Relaxed structures from a DFT study of a vacancy of O next to interstitial H in Al2O3 (R-3c)

They can include metastable forms, forms that only their symmetry keeps from distorting, and reference structures, such as a clean host or a free molecule. Many lattices were held, and may come from another functional. Learned potentials proposed many of the starting structures, and made any amorphous part.

A supercell with the defect (32 Al, 1 H and 47 O atoms, charge -3), relaxed in r2SCAN:
80
Lattice="4.7596 8.2438 0 9.5191 0 0 4.7596 -2.7479 -8.6642" pbc="T T T"
Al 9.463 -0.027 -8.446
Al 14.286 0.02 -8.435
Al 16.704 4.122 -8.436
H 12.088 2.062 -8.042
Al 12.213 3.669 -7.664
O 5.682 -1.405 -7.591
O 10.453 -1.362 -7.592
O 12.64 -0.161 -7.55
O 7.828 -0.143 -7.59
O 15.007 1.465 -7.575
O 8.033 2.732 -7.58
O 10.249 3.931 -7.557
O 17.437 5.611 -7.594
O 10.065 1.392 -7.521
O 15.198 4.134 -7.509
O 12.675 5.609 -7.54
Al 9.551 5.453 -6.753
Al 11.781 1.321 -6.676
Al 7.1 1.357 -6.749
Al 14.35 5.526 -6.697
Al 14.241 2.814 -6.369
Al 7.158 -1.388 -6.27
Al 11.955 -1.387 -6.255
Al 9.424 2.7 -6.261
O 4.075 -1.51 -5.424
O 8.794 -1.45 -5.403
O 6.384 0.096 -5.433
O 11.159 0.057 -5.4
O 8.525 1.336 -5.402
O 13.32 1.369 -5.443
O 6.394 2.631 -5.419
O 8.774 4.223 -5.425
O 11.001 5.45 -5.431
O 15.808 5.565 -5.381
O 13.766 4.342 -5.295
O 10.894 2.466 -5.222
Al 12.017 3.894 -5.105
Al 4.735 -0.003 -4.602
Al 7.128 4.141 -4.568
Al 9.504 -0.001 -4.544
Al 7.121 1.38 -4.109
Al 9.56 5.469 -4.072
Al 11.855 1.353 -4.043
Al 14.277 5.526 -4.007
O 3.304 0.013 -3.294
O 5.479 1.285 -3.266
O 7.86 2.845 -3.254
O 12.629 2.867 -3.32
O 7.879 5.376 -3.26
O 10.302 7.008 -3.324
O 8.043 0.012 -3.242
O 10.201 1.24 -3.218
O 5.702 4.108 -3.246
O 10.389 4.137 -3.184
O 12.667 5.443 -3.172
O 15.005 7.004 -3.236
Al 4.737 2.777 -2.422
Al 9.514 2.757 -2.394
Al 11.901 6.877 -2.4
Al 7.154 6.881 -2.261
Al 4.794 0.036 -1.987
Al 11.872 4.15 -2.039
Al 9.529 0.005 -1.911
Al 7.143 4.127 -1.925
O 8.716 6.908 -1.302
O 1.632 -0.059 -1.168
O 6.349 5.564 -1.19
O 6.438 -0.076 -1.114
O 4.027 1.485 -1.103
O 8.779 1.491 -1.076
O 6.209 2.745 -1.078
O 10.991 2.736 -1.093
O 4.009 3.999 -1.109
O 8.786 3.984 -1.086
O 11.168 5.636 -1.077
O 13.373 6.887 -1.047
Al 9.451 5.614 -0.287
Al 2.363 1.269 -0.247
Al 7.142 1.388 -0.226
Al 4.816 5.487 -0.248

A supercell with the defect (32 Al, 1 H and 47 O atoms, charge -3), relaxed in HSE06:
80
Lattice="4.7596 8.2438 0 9.5191 0 0 4.7596 -2.7479 -8.6642" pbc="T T T"
Al 9.461 -0.029 -8.446
Al 14.286 0.021 -8.434
Al 16.702 4.121 -8.433
H 12.094 2.054 -8.035
Al 12.213 3.669 -7.66
O 5.682 -1.406 -7.592
O 10.453 -1.362 -7.592
O 12.64 -0.167 -7.55
O 7.827 -0.142 -7.591
O 15.005 1.465 -7.573
O 8.033 2.731 -7.579
O 10.251 3.928 -7.555
O 17.438 5.608 -7.593
O 10.063 1.392 -7.524
O 15.195 4.134 -7.508
O 12.675 5.614 -7.539
Al 7.099 1.357 -6.75
Al 9.553 5.452 -6.754
Al 11.775 1.31 -6.674
Al 14.35 5.527 -6.697
Al 14.245 2.813 -6.367
Al 7.158 -1.388 -6.27
Al 11.957 -1.392 -6.254
Al 9.423 2.7 -6.26
O 4.076 -1.511 -5.424
O 8.794 -1.449 -5.403
O 6.385 0.096 -5.433
O 11.158 0.055 -5.401
O 8.525 1.336 -5.402
O 13.319 1.37 -5.446
O 6.394 2.631 -5.419
O 8.775 4.223 -5.425
O 11.001 5.45 -5.432
O 15.809 5.564 -5.381
O 13.767 4.344 -5.291
O 10.897 2.464 -5.226
Al 12.019 3.896 -5.109
Al 4.734 -0.002 -4.605
Al 7.128 4.142 -4.569
Al 9.504 -0.001 -4.545
Al 7.121 1.38 -4.109
Al 9.559 5.469 -4.07
Al 11.856 1.355 -4.042
Al 14.276 5.526 -4.003
O 3.304 0.015 -3.297
O 5.479 1.286 -3.267
O 7.859 2.845 -3.254
O 12.629 2.868 -3.32
O 7.878 5.376 -3.26
O 10.303 7.009 -3.326
O 8.043 0.013 -3.241
O 10.201 1.241 -3.219
O 5.703 4.108 -3.243
O 10.388 4.137 -3.184
O 12.665 5.444 -3.17
O 15.005 7.004 -3.236
Al 4.736 2.778 -2.422
Al 9.513 2.757 -2.395
Al 11.901 6.878 -2.4
Al 7.154 6.882 -2.261
Al 4.795 0.039 -1.989
Al 11.871 4.151 -2.04
Al 9.528 0.005 -1.91
Al 7.142 4.126 -1.924
O 8.717 6.912 -1.309
O 1.631 -0.058 -1.17
O 6.353 5.564 -1.186
O 6.439 -0.076 -1.114
O 4.026 1.486 -1.103
O 8.778 1.491 -1.076
O 6.207 2.745 -1.078
O 10.989 2.737 -1.094
O 4.009 3.999 -1.11
O 8.785 3.983 -1.086
O 11.165 5.637 -1.077
O 13.374 6.886 -1.046
Al 9.447 5.619 -0.294
Al 2.362 1.269 -0.248
Al 7.142 1.387 -0.227
Al 4.818 5.486 -0.249

A supercell with the defect (32 Al, 1 H and 47 O atoms, charge -3), relaxed in PBEsol:
80
Lattice="4.7596 8.2438 0 9.5191 0 0 4.7596 -2.7479 -8.6642" pbc="T T T"
Al 9.464 -0.03 -8.44
Al 14.285 0.018 -8.438
Al 16.703 4.122 -8.439
H 12.112 2.05 -8.116
O 5.68 -1.402 -7.592
O 10.453 -1.366 -7.59
O 12.642 -0.159 -7.553
O 7.824 -0.144 -7.592
O 14.997 1.471 -7.58
O 8.037 2.733 -7.584
Al 12.207 3.666 -7.642
O 10.255 3.934 -7.558
O 17.437 5.612 -7.598
O 10.067 1.395 -7.52
O 15.192 4.124 -7.516
O 12.665 5.606 -7.536
Al 7.096 1.363 -6.754
Al 9.55 5.455 -6.756
Al 11.796 1.343 -6.688
Al 14.34 5.514 -6.703
Al 7.155 -1.387 -6.266
Al 11.948 -1.385 -6.256
Al 9.434 2.703 -6.255
Al 14.216 2.805 -6.343
O 4.069 -1.514 -5.424
O 8.796 -1.455 -5.405
O 6.385 0.096 -5.433
O 11.161 0.062 -5.404
O 8.524 1.335 -5.406
O 13.325 1.359 -5.425
O 6.388 2.626 -5.421
O 8.772 4.225 -5.427
O 10.991 5.461 -5.429
O 15.8 5.558 -5.381
O 13.749 4.333 -5.29
O 10.89 2.474 -5.198
Al 11.986 3.932 -4.961
Al 4.737 -0.01 -4.599
Al 9.507 0 -4.551
Al 7.125 4.133 -4.573
Al 7.121 1.374 -4.109
Al 9.548 5.473 -4.074
Al 11.86 1.341 -4.049
Al 14.29 5.525 -4.013
O 3.305 0.003 -3.286
O 5.481 1.28 -3.262
O 7.862 2.843 -3.259
O 12.629 2.861 -3.309
O 7.877 5.373 -3.259
O 10.302 7.005 -3.325
O 8.044 0.005 -3.245
O 10.203 1.231 -3.215
O 5.704 4.101 -3.249
O 10.417 4.13 -3.215
O 12.653 5.417 -3.202
O 15.009 7.004 -3.24
Al 4.743 2.772 -2.419
Al 9.52 2.751 -2.408
Al 11.901 6.866 -2.408
Al 7.155 6.878 -2.258
Al 4.795 0.033 -1.981
Al 11.875 4.142 -2.011
Al 9.528 -0.001 -1.911
Al 7.148 4.126 -1.919
O 8.716 6.904 -1.295
O 1.63 -0.069 -1.159
O 6.338 5.565 -1.203
O 6.442 -0.083 -1.114
O 4.028 1.483 -1.099
O 8.78 1.488 -1.08
O 6.208 2.743 -1.078
O 10.994 2.732 -1.095
O 4.01 3.997 -1.107
O 8.803 3.98 -1.103
O 11.168 5.628 -1.081
O 13.37 6.874 -1.059
Al 9.447 5.616 -0.266
Al 2.363 1.263 -0.245
Al 7.144 1.385 -0.229
Al 4.819 5.483 -0.245

A supercell with the defect (32 Al, 1 H and 47 O atoms, charge -3), relaxed in RPBE:
80
Lattice="4.7596 8.2438 0 9.5191 0 0 4.7596 -2.7479 -8.6642" pbc="T T T"
Al 9.464 -0.028 -8.444
Al 14.287 0.018 -8.437
Al 16.706 4.123 -8.441
H 12.111 2.051 -8.091
Al 12.211 3.662 -7.667
O 5.678 -1.402 -7.592
O 10.449 -1.362 -7.591
O 12.644 -0.152 -7.551
O 7.829 -0.141 -7.592
O 15.006 1.464 -7.582
O 8.033 2.733 -7.584
O 10.254 3.941 -7.564
O 17.439 5.611 -7.597
O 10.072 1.395 -7.521
O 15.195 4.13 -7.521
O 12.671 5.6 -7.545
Al 7.099 1.36 -6.751
Al 9.551 5.456 -6.756
Al 11.795 1.348 -6.687
Al 14.343 5.517 -6.706
Al 14.221 2.808 -6.363
Al 7.156 -1.389 -6.268
Al 11.951 -1.381 -6.255
Al 9.428 2.705 -6.26
O 4.071 -1.507 -5.423
O 8.793 -1.451 -5.406
O 6.382 0.092 -5.432
O 11.16 0.062 -5.402
O 8.527 1.335 -5.405
O 13.327 1.37 -5.436
O 6.386 2.632 -5.422
O 8.769 4.224 -5.427
O 11 5.457 -5.428
O 15.806 5.563 -5.381
O 13.759 4.33 -5.296
O 10.879 2.474 -5.2
Al 12.001 3.905 -5.057
Al 4.735 -0.004 -4.599
Al 7.124 4.137 -4.572
Al 9.507 0 -4.549
Al 7.12 1.377 -4.109
Al 9.553 5.471 -4.071
Al 11.858 1.347 -4.043
Al 14.282 5.526 -4.011
O 3.3 0.005 -3.286
O 5.48 1.285 -3.264
O 7.862 2.843 -3.256
O 12.632 2.862 -3.317
O 7.88 5.383 -3.255
O 10.299 7.003 -3.318
O 8.04 0.008 -3.244
O 10.205 1.236 -3.212
O 5.701 4.108 -3.244
O 10.4 4.134 -3.202
O 12.659 5.431 -3.195
O 15.012 7 -3.237
Al 4.739 2.775 -2.422
Al 9.519 2.755 -2.402
Al 11.901 6.869 -2.406
Al 7.155 6.88 -2.256
Al 4.794 0.032 -1.977
Al 11.874 4.145 -2.031
Al 9.529 0.001 -1.908
Al 7.149 4.129 -1.917
O 8.709 6.909 -1.271
O 1.628 -0.069 -1.152
O 6.352 5.568 -1.181
O 6.44 -0.076 -1.114
O 4.025 1.482 -1.101
O 8.777 1.488 -1.078
O 6.212 2.746 -1.078
O 10.999 2.734 -1.096
O 4.007 4.003 -1.108
O 8.796 3.988 -1.091
O 11.167 5.626 -1.08
O 13.376 6.878 -1.055
Al 9.457 5.609 -0.263
Al 2.363 1.267 -0.248
Al 7.143 1.389 -0.228
Al 4.817 5.484 -0.246
